Relaxed structures from a DFT study of these cases:
- an O vacancy with added H and F near the interface of amorphous HfO2 on amorphous InGa3Zn2O8
- an O vacancy near the interface of amorphous HfO2 on amorphous InGa3Zn2O8

They can include metastable forms and reference structures, such as a clean host or a free molecule. Learned potentials proposed many of the starting structures, and made any amorphous part.

A periodic cell (FGa30HHf40In10O159Zn20), relaxed in r2SCAN:
261
Lattice="11 0 0 0 11 0 0 0 25.96" pbc="T T T"
Ga 0.851 4.858 0.204
O 0.626 1.336 0.344
Ga 1.815 9.35 0.531
O 4.265 10.987 0.639
O 4.505 5.754 0.687
O 0.6 7.989 0.763
O 10.258 5.825 0.939
O 3.455 8.461 0.895
Zn 4.764 1.886 0.992
In 9.732 2.435 1.089
O 7.676 9.97 1.319
Zn 7.277 0.856 1.732
O 1.829 5.5 1.682
O 7.164 5.862 1.707
Zn 7.075 7.972 1.802
In 9.766 9.825 1.839
O 1.006 10.348 1.892
Ga 1.388 1.282 2.113
O 6.231 2.585 2.125
Ga 4.493 9.759 2.083
O 3.142 2.017 2.15
Zn 5.763 4.536 2.155
Ga 0.5 6.768 2.268
O 9.051 7.783 2.29
O 0.578 3.03 2.359
O 9.326 0.862 2.466
O 8.868 3.709 2.525
Ga 8.886 5.586 2.517
In 3.464 6.753 2.465
Zn 2.63 3.825 2.692
O 5.227 8.059 2.845
O 5.748 0.028 2.972
O 1.692 7.851 3.153
O 4.247 4.875 3.349
O 3.311 10.151 3.439
O 10.577 5.781 3.55
Zn 7.602 2.783 3.644
Zn 4.042 0.987 3.676
Ga 1.475 9.657 3.712
Ga 0.169 4.052 3.887
O 1.16 0.732 4.024
O 10.322 9.617 3.972
O 8.15 6.041 4.256
Ga 6.734 10.605 4.45
In 10.08 0.767 4.516
O 1.904 4.265 4.546
In 9.087 7.914 4.481
O 7.121 8.842 4.645
Ga 5.476 7.839 4.704
O 3.466 6.864 4.84
O 7.999 0.948 4.912
O 10.214 2.934 4.996
O 6.572 3.54 5.029
Ga 3.49 5.012 5.158
O 3.683 1.915 5.25
Ga 7.207 5.151 5.518
O 1.642 9.345 5.59
O 5.873 6.383 5.713
O 5.88 0.146 5.99
In 1.925 1.122 6
Zn 5.079 2.835 6.127
Ga 2.774 8.02 6.074
O 4.592 8.623 6.35
O 9.743 7.862 6.458
O 10.815 0.277 6.562
Zn 0.023 9.28 6.691
Ga 7.45 1.024 6.759
Ga 10.475 3.323 6.774
O 4.1 4.46 6.836
Ga 4.761 10.296 7.141
O 1.12 2.626 7.243
O 10.486 5.1 7.181
O 7.884 5.156 7.26
Zn 5.65 7.136 7.438
O 6.31 2.264 7.538
O 3.067 10.972 7.451
O 9.117 2.253 7.557
Ga 9.098 6.564 7.604
O 2.067 7.413 7.671
O 8.309 10.68 7.795
Zn 0.954 5.844 8.007
Ga 9.911 0.575 8.217
O 7.394 7.568 8.274
In 7.719 3.538 8.607
O 0.425 9.751 8.688
O 5.779 10.317 8.671
Ga 4.209 4.538 8.755
Zn 1.807 2.373 8.946
O 4.567 6.51 8.948
Ga 7.466 9.339 8.893
Ga 2.234 10.224 8.923
Zn 5.472 1.39 9.146
O 3.787 2.732 9.175
O 10.222 6.819 9.184
O 2.316 5.33 9.38
Ga 2.854 7.294 9.411
O 3.505 9.065 9.598
O 6.052 4.465 9.712
O 7.191 1.925 9.977
Ga 10.749 8.577 9.997
O 2.042 0.636 10.073
O 9.86 0.931 10.073
In 6.356 6.527 10.242
O 8.979 9.226 10.162
O 8.854 4.101 10.464
O 0.906 2.931 10.601
O 1.38 7.727 10.627
O 6.455 8.733 10.567
Ga 9.599 5.804 10.652
Ga 4.889 9.79 10.711
O 4.962 0.624 10.888
Ga 8.232 0.847 11.004
Ga 1.668 4.547 10.971
Zn 0.449 0.392 11.095
In 3.401 1.908 11.22
Zn 7.004 3.429 11.33
O 8.198 6.758 11.259
O 3.372 4.032 11.563
O 0.091 5.281 11.636
Ga 8.02 8.672 11.726
O 0.147 9.565 11.892
In 10.117 3.04 11.951
O 5.234 6.522 11.999
O 7.787 10.577 12.26
O 4.474 9.263 12.432
O 8.089 2.098 12.481
Ga 1.185 8.028 12.507
Ga 4.006 5.368 12.574
O 10.924 1.242 12.803
F 5.859 3.871 12.876
O 2.363 6.385 12.94
O 3.01 1.057 13.09
Zn 5.728 7.983 13.223
O 1.347 3.638 13.355
O 10.673 7.292 13.358
O 7.64 8.191 13.464
Zn 10.356 10.357 13.457
O 9.744 4.15 13.738
Zn 3.453 10.19 13.658
Hf 0.344 5.422 13.807
Hf 7.406 0.688 14.04
H 4.693 1.877 13.962
Hf 1.464 1.866 14.115
O 2.028 8.639 14.156
O 4.296 5.295 14.445
O 5.404 1.988 14.634
Zn 8.889 7.264 14.58
O 8.914 10.635 14.744
Hf 3.159 7.03 14.86
Hf 5.715 4.072 15.044
O 4.938 7.964 15.021
O 0.514 10.912 15.083
O 8.297 2.092 15.301
O 7.38 4.998 15.283
O 6.074 10.659 15.269
O 1.666 5.658 15.389
O 10.077 5.898 15.54
O 2.855 2.256 15.627
O 3.233 10.458 15.559
O 0.146 2.353 15.67
Hf 9.17 4.01 15.734
Hf 9.854 0.885 16.104
Hf 1.442 9.518 16.222
Hf 4.46 0.812 16.337
O 7.88 7.777 16.265
Hf 6.158 8.909 16.441
O 2.593 7.728 16.693
O 10.891 8.108 16.697
O 5.423 4.057 16.98
O 10.927 4.164 17.099
Hf 0.623 6.214 17.051
Hf 1.739 3.022 17.181
O 10.16 10.426 17.494
O 5.96 1.326 17.612
O 8.388 4.402 17.593
O 5.42 7.352 17.64
Hf 6.845 5.776 17.819
Hf 9.101 8.543 17.784
O 4.85 9.955 17.764
O 9.43 1.894 17.865
O 7.473 9.787 17.889
O 2.13 10.167 17.928
O 3.471 1.955 17.986
O 2.151 4.87 18.022
O 0.967 1.768 18.521
Hf 3.61 8.207 18.482
Hf 5.277 2.948 18.794
O 8.186 6.935 18.76
Hf 9.966 3.723 18.896
O 10.697 5.852 18.893
O 1.613 7.626 19.05
Hf 10.088 0.497 19.244
Hf 6.439 0.076 19.258
Hf 2.675 0.554 19.394
O 6.009 4.912 19.364
O 10.089 8.517 19.569
O 3.777 6.553 19.689
O 6.918 2.197 19.794
Hf 1.738 5.705 19.915
O 4.654 0.996 20.01
O 3.296 9.533 20.101
O 8.375 10.889 20.131
O 8.748 4.597 20.197
O 0.763 10.86 20.22
O 0.662 3.962 20.27
O 4.22 3.5 20.442
O 9.82 2.161 20.452
Hf 9.436 6.539 20.475
Hf 0.898 8.837 20.584
O 6.152 9.813 20.922
O 2.349 1.72 21.118
Hf 4.701 5.392 21.186
Hf 7.618 3.302 21.339
O 0.37 6.835 21.286
O 8.059 7.737 21.342
Hf 0.522 2.373 21.538
O 2.613 5.603 21.732
Hf 8.109 9.679 21.827
Hf 4.378 9.097 21.884
Hf 4.207 2.078 22.028
O 6.608 4.942 21.954
O 5.295 7.231 22.011
O 10.273 9.515 21.952
O 2.287 8.463 22.134
O 9.104 5.693 22.426
O 4.208 0.016 22.511
O 6.225 2.176 22.501
O 4.231 4.028 22.907
O 8.698 2.848 22.973
Hf 7.227 6.703 22.951
O 0.45 3.542 23.117
Hf 1.619 6.784 23.093
O 0.418 0.977 23.206
O 7.215 8.734 23.496
O 8.678 10.793 23.502
Hf 10.677 10.188 23.778
Hf 9.614 4.445 23.927
O 0.297 8.219 23.949
O 3.151 1.75 24.008
O 4.282 8.961 24.008
Hf 7.093 2.206 24.427
O 5.802 5.988 24.442
O 3.109 6.398 24.377
O 0.301 5.812 24.512
Hf 3.9 10.893 24.558
O 6.052 0.322 24.667
Hf 1.248 2.221 24.652
O 8.504 6.506 24.698
Hf 4.135 4.509 24.819
O 1.893 10.288 24.916
O 8.005 3.926 25.104
Hf 7.49 9.993 25.167
O 5.402 3.005 25.388
Hf 10.182 7.379 25.412
Hf 4.639 7.48 25.36
O 10.659 3.505 25.517
O 2.313 3.854 25.457
O 9.605 9.425 25.516
Zn 7.165 5.496 25.817
O 8.202 1.253 25.864
O 6.31 8.385 25.95

A periodic cell (FGa30HHf40In10O159Zn20), relaxed in r2SCAN:
261
Lattice="11 0 0 0 11 0 0 0 25.96" pbc="T T T"
O 6.329 8.372 -0.002
Ga 0.868 4.852 0.211
O 0.633 1.331 0.338
Ga 1.83 9.342 0.533
O 4.281 10.986 0.648
O 4.516 5.742 0.704
O 0.635 7.965 0.748
O 10.27 5.822 0.94
O 3.474 8.458 0.906
Zn 4.773 1.889 0.993
In 9.732 2.443 1.083
O 7.684 9.965 1.33
Zn 7.284 0.86 1.732
O 1.84 5.503 1.693
O 7.184 5.873 1.706
Zn 7.096 7.975 1.809
In 9.773 9.837 1.841
O 1.01 10.346 1.885
Ga 1.393 1.293 2.101
O 3.15 2.023 2.15
O 6.236 2.601 2.127
Zn 5.756 4.556 2.131
Ga 4.509 9.765 2.089
Ga 0.504 6.771 2.269
O 9.081 7.787 2.301
O 0.583 3.041 2.353
O 9.331 0.873 2.467
O 8.88 3.716 2.534
Ga 8.896 5.592 2.53
In 3.466 6.766 2.48
Zn 2.64 3.833 2.693
O 5.244 8.068 2.852
O 5.759 0.042 2.979
O 1.685 7.864 3.162
O 4.256 4.887 3.357
O 3.32 10.156 3.438
Zn 7.594 2.809 3.641
O 10.585 5.785 3.557
Zn 4.042 0.994 3.677
Ga 1.474 9.679 3.701
Ga 0.176 4.056 3.888
O 1.167 0.752 4.01
O 10.325 9.64 3.977
O 8.155 6.058 4.27
In 10.088 0.791 4.513
O 1.912 4.267 4.549
In 9.106 7.928 4.486
Ga 6.752 10.634 4.457
O 7.145 8.87 4.65
Ga 5.507 7.867 4.705
O 3.461 6.876 4.84
O 8.013 0.977 4.919
O 10.226 2.945 5.008
O 6.583 3.559 5.042
Ga 3.494 5.026 5.155
O 3.691 1.915 5.258
Ga 7.208 5.171 5.535
O 1.643 9.401 5.58
O 5.879 6.413 5.722
O 5.897 0.184 5.991
In 1.918 1.148 5.997
Ga 2.779 8.072 6.035
Zn 5.089 2.842 6.127
O 4.595 8.66 6.327
O 9.755 7.893 6.466
O 10.814 0.322 6.568
Zn 0.024 9.329 6.687
Ga 7.479 1.06 6.767
Ga 10.479 3.34 6.788
O 4.121 4.481 6.827
O 10.461 5.131 7.147
Ga 4.755 10.334 7.12
O 1.139 2.666 7.242
O 7.862 5.184 7.289
Zn 5.63 7.167 7.444
O 3.063 0.004 7.462
O 6.326 2.289 7.546
O 9.133 2.284 7.602
Ga 9.076 6.6 7.607
O 2.048 7.506 7.639
O 8.327 10.724 7.818
Zn 0.937 5.932 7.882
Ga 9.936 0.599 8.271
O 7.38 7.605 8.267
In 7.709 3.566 8.645
O 5.779 10.331 8.642
Ga 4.206 4.565 8.736
O 0.398 9.847 8.701
Zn 1.818 2.376 8.947
Ga 7.451 9.375 8.88
O 4.548 6.552 8.966
Ga 2.227 10.29 8.952
Zn 5.484 1.372 9.123
O 3.8 2.754 9.165
O 10.202 6.861 9.175
O 2.278 5.386 9.258
Ga 2.821 7.348 9.375
O 3.482 9.11 9.626
O 6.018 4.495 9.736
O 7.155 1.967 10.008
Ga 10.72 8.642 9.989
O 2.052 0.708 10.101
O 8.949 9.283 10.149
O 9.848 0.981 10.155
In 6.363 6.553 10.242
O 0.777 3.003 10.513
O 8.805 4.152 10.484
Ga 9.585 5.839 10.643
O 1.347 7.785 10.591
O 6.432 8.752 10.572
Ga 1.568 4.61 10.791
Ga 4.866 9.784 10.763
O 4.981 0.61 10.874
Ga 8.18 0.864 11.021
Zn 0.49 0.478 11.183
In 3.498 1.975 11.223
O 8.203 6.816 11.247
Zn 6.881 3.434 11.404
O 3.227 4.098 11.455
O 0.095 5.342 11.631
Ga 8.009 8.724 11.719
In 10.051 3.002 11.883
O 0.118 9.626 11.871
O 5.336 6.448 12.074
O 7.79 10.609 12.292
Ga 3.94 5.426 12.413
O 8.048 2.132 12.502
Ga 1.185 8.1 12.48
O 4.483 9.226 12.483
F 5.494 3.671 12.831
O 0.025 1.38 12.904
O 2.374 6.503 12.855
O 2.953 1.012 12.966
Zn 5.784 7.971 13.251
O 10.699 7.362 13.373
Zn 10.287 10.383 13.447
O 7.675 8.227 13.454
O 1.561 3.756 13.633
O 9.807 4.111 13.668
Zn 3.467 10.248 13.654
Hf 0.318 5.444 13.768
Hf 7.41 0.753 14.101
O 2.064 8.724 14.127
Hf 1.656 1.889 14.172
H 2.989 4.526 14.311
O 3.854 5.053 14.336
Zn 9.012 7.463 14.573
Hf 3.126 7.142 14.804
O 8.876 10.63 14.82
O 5.772 1.877 14.856
O 7.048 4.722 15.007
O 5.012 7.745 15.029
O 0.409 10.722 15.015
Hf 5.322 3.765 15.129
O 6.06 10.486 15.229
O 8.553 2.098 15.28
O 1.62 5.848 15.335
Hf 8.836 4.122 15.528
O 9.989 5.879 15.454
O 3.077 10.746 15.505
O 3.282 2.624 15.564
O 0.669 1.971 15.94
Hf 9.97 0.857 16.113
Hf 4.648 0.742 16.271
O 7.948 7.755 16.255
Hf 1.421 9.526 16.262
Hf 6.201 8.819 16.447
O 2.7 7.874 16.643
O 10.889 8.051 16.705
O 10.92 4.055 16.961
Hf 0.49 6.086 16.982
O 5.404 4.068 17.088
Hf 1.885 2.993 17.233
O 8.345 4.434 17.476
O 10.201 10.397 17.526
O 6.032 1.273 17.672
O 5.447 7.308 17.685
O 4.839 9.896 17.659
Hf 9.123 8.522 17.809
O 9.496 1.846 17.886
Hf 6.785 5.73 17.944
O 7.468 9.732 17.918
O 3.517 1.864 17.957
O 2.104 4.906 17.96
O 2.119 10.179 17.961
Hf 3.627 8.211 18.481
O 1.046 1.843 18.68
Hf 5.297 2.876 18.845
Hf 9.994 3.69 18.803
O 10.682 5.829 18.849
O 8.172 6.925 18.786
O 1.649 7.652 19.073
Hf 6.504 0.054 19.301
Hf 10.13 0.492 19.282
Hf 2.703 0.541 19.409
O 6.027 4.844 19.48
O 10.099 8.475 19.591
O 3.785 6.498 19.671
O 6.962 2.168 19.838
Hf 1.753 5.728 19.887
O 4.696 0.984 20.027
O 8.739 4.56 20.094
O 3.386 9.525 20.098
O 0.796 10.831 20.244
O 8.42 10.859 20.151
O 0.652 3.999 20.255
O 4.191 3.466 20.446
O 9.835 2.163 20.465
Hf 9.444 6.486 20.46
Hf 0.896 8.818 20.601
O 6.195 9.789 20.95
O 2.381 1.682 21.166
Hf 4.692 5.356 21.209
O 0.375 6.81 21.28
Hf 7.675 3.309 21.352
O 8.105 7.7 21.375
Hf 0.565 2.403 21.502
O 2.612 5.585 21.723
Hf 4.407 9.079 21.892
Hf 8.142 9.647 21.855
Hf 4.231 2.057 22.049
O 6.61 4.912 21.992
O 5.311 7.205 22.008
O 10.291 9.506 21.969
O 2.313 8.441 22.124
O 9.097 5.587 22.375
O 6.25 2.173 22.509
O 4.24 10.996 22.526
O 4.233 4.014 22.917
Hf 7.237 6.667 22.945
O 8.712 2.819 23.005
O 0.472 3.536 23.111
Hf 1.638 6.765 23.089
O 0.429 0.976 23.203
O 7.232 8.71 23.512
O 8.698 10.774 23.52
Hf 10.703 10.19 23.789
Hf 9.632 4.428 23.935
O 0.319 8.211 23.947
O 3.174 1.736 24.027
O 4.297 8.943 24.02
Hf 7.111 2.196 24.43
O 3.131 6.385 24.376
O 0.321 5.801 24.51
O 5.822 5.977 24.461
Hf 1.262 2.212 24.641
Hf 3.918 10.878 24.566
O 6.069 0.309 24.675
O 8.548 6.463 24.66
Hf 4.148 4.497 24.829
O 1.907 10.279 24.919
O 8.032 3.904 25.135
Hf 7.506 9.981 25.174
O 5.419 2.999 25.393
Hf 10.206 7.372 25.406
Hf 4.657 7.468 25.37
O 10.683 3.499 25.519
O 2.329 3.846 25.468
O 9.625 9.412 25.532
Zn 7.201 5.489 25.817
O 8.214 1.238 25.875

A periodic cell (FGa30HHf40In10O159Zn20, charge +2), relaxed in r2SCAN:
261
Lattice="11 0 0 0 11 0 0 0 25.96" pbc="T T T"
Ga 0.915 4.833 0.206
O 0.661 1.309 0.342
Ga 1.847 9.339 0.544
O 4.551 5.727 0.733
O 4.297 10.98 0.652
O 0.62 7.994 0.795
O 10.307 5.813 0.946
O 3.491 8.451 0.905
Zn 4.786 1.878 0.991
In 9.751 2.439 1.075
O 7.712 9.95 1.337
Zn 7.299 0.846 1.727
O 1.863 5.488 1.702
O 7.205 5.864 1.714
Zn 7.107 7.961 1.794
In 9.801 9.818 1.833
O 1.045 10.345 1.92
Ga 1.413 1.282 2.104
O 6.234 2.615 2.139
Zn 5.731 4.572 2.084
Ga 4.513 9.768 2.092
O 3.168 2.012 2.172
Ga 0.528 6.761 2.277
O 9.077 7.773 2.325
O 0.603 3.021 2.354
O 9.351 0.864 2.46
O 8.909 3.714 2.542
Ga 8.917 5.598 2.529
In 3.482 6.763 2.456
Zn 2.663 3.823 2.71
O 5.242 8.071 2.857
O 5.771 0.051 2.976
O 1.716 7.854 3.168
O 4.258 4.903 3.387
O 3.349 10.153 3.478
Zn 7.568 2.859 3.621
O 10.603 5.783 3.561
Zn 4.055 0.998 3.699
Ga 1.506 9.664 3.724
Ga 0.178 4.052 3.859
O 1.165 0.748 4.046
O 10.303 9.644 3.993
O 8.183 6.048 4.289
In 10.07 0.797 4.489
In 9.061 7.949 4.48
Ga 6.738 10.637 4.463
O 1.904 4.25 4.567
Ga 5.442 7.885 4.71
O 7.098 8.877 4.694
O 7.995 0.977 4.92
O 3.46 6.906 4.877
O 10.226 2.959 4.997
O 6.614 3.548 5.101
Ga 3.459 5.06 5.16
O 3.674 1.961 5.259
Ga 7.193 5.196 5.527
O 1.611 9.354 5.598
O 5.869 6.432 5.709
O 5.843 0.22 5.971
In 1.887 1.243 5.991
Zn 5.04 2.918 6.133
Ga 2.74 8.043 6.103
O 4.555 8.693 6.362
O 10.777 0.333 6.548
O 9.703 7.913 6.461
Ga 7.395 1.128 6.736
Zn 10.983 9.333 6.657
Ga 10.407 3.405 6.759
O 4.067 4.541 6.85
Ga 4.706 10.389 7.117
O 1.024 2.668 7.266
O 10.46 5.147 7.277
O 7.853 5.226 7.285
O 3.004 0.045 7.413
Zn 5.611 7.214 7.407
O 9.039 2.327 7.522
O 6.244 2.331 7.56
Ga 9.053 6.637 7.609
O 2.008 7.452 7.691
O 8.237 10.765 7.763
Ga 9.85 0.639 8.165
Zn 0.879 5.916 8.182
O 7.336 7.665 8.252
In 7.651 3.603 8.614
O 0.345 9.83 8.663
O 5.702 10.442 8.662
Ga 4.168 4.67 8.772
O 4.516 6.629 8.909
Ga 7.375 9.446 8.855
Ga 2.152 10.338 8.888
Zn 1.696 2.676 8.972
Zn 5.367 1.549 9.178
O 3.703 2.894 9.162
O 10.141 6.912 9.191
Ga 2.797 7.406 9.428
O 2.305 5.488 9.543
O 3.413 9.183 9.59
O 6.003 4.589 9.706
O 1.887 0.767 9.988
O 9.816 1.034 9.996
O 7.107 2.033 10.012
Ga 10.649 8.674 9.979
O 8.88 9.343 10.115
In 6.291 6.656 10.19
O 8.829 4.166 10.411
O 6.338 8.836 10.511
O 1.28 7.852 10.595
O 1.089 3.161 10.724
Ga 9.502 5.884 10.659
Ga 4.803 9.943 10.679
O 4.719 0.775 10.836
Zn 0.351 0.377 11.031
Ga 8.221 0.958 10.98
In 3.149 2.058 11.182
O 8.107 6.872 11.207
Ga 1.741 4.868 11.294
Zn 7.124 3.52 11.377
O 10.952 5.391 11.647
O 3.411 4.071 11.71
Ga 7.898 8.819 11.674
O 5.126 6.666 11.937
O 10.978 9.587 11.868
In 10.191 3.157 12.006
O 7.579 10.702 12.146
O 4.427 9.46 12.421
O 8.18 2.16 12.469
Ga 1.056 8.053 12.486
Ga 4.421 5.201 12.613
O 10.969 1.26 12.7
O 2.112 6.351 12.803
F 5.963 3.985 12.91
O 2.92 1.255 13.181
Zn 5.628 8.124 13.181
O 1.027 3.683 13.336
O 10.531 7.408 13.442
O 7.529 8.306 13.389
Zn 10.282 10.498 13.437
O 9.416 4.404 13.614
H 3.729 1.559 13.659
Zn 3.354 10.156 13.74
Hf 0.162 5.505 13.853
Hf 7.188 0.765 14.003
O 1.965 8.675 14.068
Hf 1.196 1.978 14.329
O 4.228 5.232 14.444
Zn 8.885 7.496 14.488
O 8.768 10.69 14.624
O 5.29 1.873 14.709
Hf 3.066 7.004 14.743
O 4.86 7.942 14.958
O 0.396 0.041 15.142
Hf 5.48 3.854 15.214
O 6.082 10.501 15.236
O 10.48 2.45 15.299
O 1.618 5.705 15.309
O 7.961 2.062 15.364
O 7.108 4.902 15.529
O 3.053 10.666 15.542
Hf 8.987 3.973 15.596
O 2.469 2.646 15.69
O 10.089 5.734 15.652
Hf 9.609 0.853 16.09
O 7.989 7.75 16.176
Hf 1.342 9.553 16.292
Hf 4.671 0.574 16.36
Hf 6.194 8.726 16.381
O 2.584 7.759 16.595
O 10.909 8.026 16.697
O 5.165 3.88 17.103
Hf 0.672 6.126 17.055
O 0.199 3.949 17.158
O 10.227 10.349 17.436
Hf 2.02 3.113 17.534
O 8.506 4.299 17.571
O 5.481 7.194 17.562
O 4.821 9.786 17.56
O 6.106 1.174 17.679
Hf 6.904 5.624 17.78
Hf 9.141 8.463 17.79
O 3.595 1.733 17.945
O 9.448 1.788 17.894
O 7.483 9.674 17.888
O 2.32 5.064 18.019
O 2.148 10.035 17.976
Hf 3.636 8.118 18.419
O 1.063 1.619 18.561
O 8.222 6.831 18.707
Hf 10.057 3.611 18.834
Hf 5.373 2.783 18.869
O 10.759 5.765 18.884
O 1.678 7.593 19.076
Hf 10.271 0.425 19.208
Hf 6.641 0.018 19.334
Hf 2.79 0.414 19.414
O 6.134 4.746 19.361
O 10.13 8.424 19.57
O 3.874 6.513 19.705
O 7.063 2.097 19.851
Hf 1.814 5.695 19.949
O 4.784 0.937 20.036
O 3.518 9.457 20.043
O 0.888 3.846 20.132
O 8.545 10.796 20.131
O 8.871 4.497 20.189
O 0.883 10.742 20.262
O 9.97 2.081 20.439
O 4.242 3.436 20.426
Hf 9.478 6.445 20.45
Hf 0.908 8.751 20.616
O 6.282 9.773 20.966
O 2.453 1.605 21.113
Hf 4.773 5.331 21.168
O 0.412 6.74 21.308
O 8.133 7.669 21.345
Hf 7.71 3.273 21.357
Hf 0.648 2.33 21.509
O 2.7 5.571 21.755
Hf 4.475 9.033 21.867
Hf 8.219 9.613 21.852
Hf 4.284 2.012 22.038
O 6.666 4.896 21.955
O 5.371 7.171 22.023
O 10.352 9.437 21.989
O 2.366 8.406 22.094
O 9.142 5.611 22.416
O 6.292 2.141 22.517
O 4.284 10.952 22.517
O 4.295 3.974 22.901
Hf 7.287 6.654 22.949
O 8.76 2.796 22.997
O 0.52 3.507 23.09
Hf 1.699 6.749 23.106
O 0.498 0.942 23.196
O 7.298 8.684 23.512
O 8.76 10.752 23.522
Hf 10.761 10.164 23.8
Hf 9.684 4.4 23.923
O 3.217 1.706 24.009
O 0.4 8.195 23.978
O 4.331 8.907 24.014
Hf 7.145 2.178 24.435
O 3.168 6.351 24.406
O 0.369 5.779 24.515
O 5.857 5.945 24.471
Hf 1.31 2.188 24.648
Hf 3.962 10.844 24.553
O 6.108 0.285 24.683
O 8.575 6.468 24.692
Hf 4.194 4.469 24.797
O 1.939 10.271 24.931
O 8.081 3.884 25.129
Hf 7.551 9.958 25.168
O 5.458 2.979 25.403
Hf 10.248 7.346 25.403
Hf 4.695 7.445 25.369
O 10.73 3.481 25.518
O 2.377 3.818 25.471
O 9.667 9.397 25.54
Zn 7.251 5.465 25.823
O 8.241 1.229 25.892
O 6.357 8.364 25.955
